Relaxed crystal structures

PbBrCl (Pnma), relaxed in r2SCAN:
{"group": "Pnma", "cell": {"a": 7.836, "b": 4.617, "c": 9.31}, "sites": [["Pb", "4c", 0.25, 0.25, 0.0959], ["Cl", "4c", 0.1408, 0.25, 0.4304], ["Br", "4c", 0.0256, 0.25, 0.8338]]}

BaICl (Pnma), relaxed in r2SCAN:
{"group": "Pnma", "cell": {"a": 8.624, "b": 5.022, "c": 9.762}, "sites": [["Ba", "4c", 0.2823, 0.25, 0.1195], ["Cl", "4c", 0.1445, 0.25, 0.4329], ["I", "4c", 0.0242, 0.25, 0.8288]]}

SrICl (Pnma), relaxed in r2SCAN:
{"group": "Pnma", "cell": {"a": 8.298, "b": 4.75, "c": 9.542}, "sites": [["Sr", "4c", 0.286, 0.25, 0.1197], ["Cl", "4c", 0.1436, 0.25, 0.436], ["I", "4c", 0.0257, 0.25, 0.8305]]}

ZnBrCl (Pna21), relaxed in r2SCAN:
{"group": "Pna2_1", "cell": {"a": 6.505, "b": 8.111, "c": 6.429}, "sites": [["Zn", "4a", 0.0785, 0.128, 0], ["Br", "4a", 0.0745, 0.1238, 0.3767], ["Cl", "4a", 0.0894, 0.642, 0.3856]]}

CdICl (Pna21), relaxed in r2SCAN:
{"group": "Pna2_1", "cell": {"a": 7.167, "b": 8.87, "c": 7.172}, "sites": [["Cd", "4a", 0.0829, 0.1282, 0], ["I", "4a", 0.1021, 0.1334, 0.3904], ["Cl", "4a", 0.0905, 0.6459, 0.3774]]}

ZnICl (Pna21), relaxed in r2SCAN:
{"group": "Pna2_1", "cell": {"a": 6.573, "b": 8.933, "c": 6.892}, "sites": [["Zn", "4a", 0.0752, 0.1319, 0], ["I", "4a", 0.0819, 0.1177, 0.379], ["Cl", "4a", 0.0957, 0.6599, 0.3915]]}

CaBrCl (Pmn21), relaxed in r2SCAN:
{"group": "Pmn2_1", "cell": {"a": 4.246, "b": 6.697, "c": 6.408}, "sites": [["Ca", "2a", 0, 0.7332, 0], ["Br", "2a", 0, 0.0941, 0.2518], ["Cl", "2a", 0, 0.4187, 0.7211]]}

ZnICl (Cmc21), relaxed in r2SCAN:
{"group": "Cmc2_1", "cell": {"a": 4.129, "b": 15.482, "c": 6.204}, "sites": [["Zn", "4a", 0, 0.0752, 0], ["Cl", "4a", 0, 0.0625, 0.3702], ["I", "4a", 0, 0.6665, 0.8819]]}

ZnICl (I212121), relaxed in r2SCAN:
{"group": "I2_12_12_1", "cell": {"a": 5.909, "b": 6.445, "c": 10.557}, "sites": [["Zn", "4c", 0, 0.25, 0.1199], ["I", "4a", 0.7452, 0, 0.25], ["Cl", "4b", 0.25, 0.0588, 0]]}
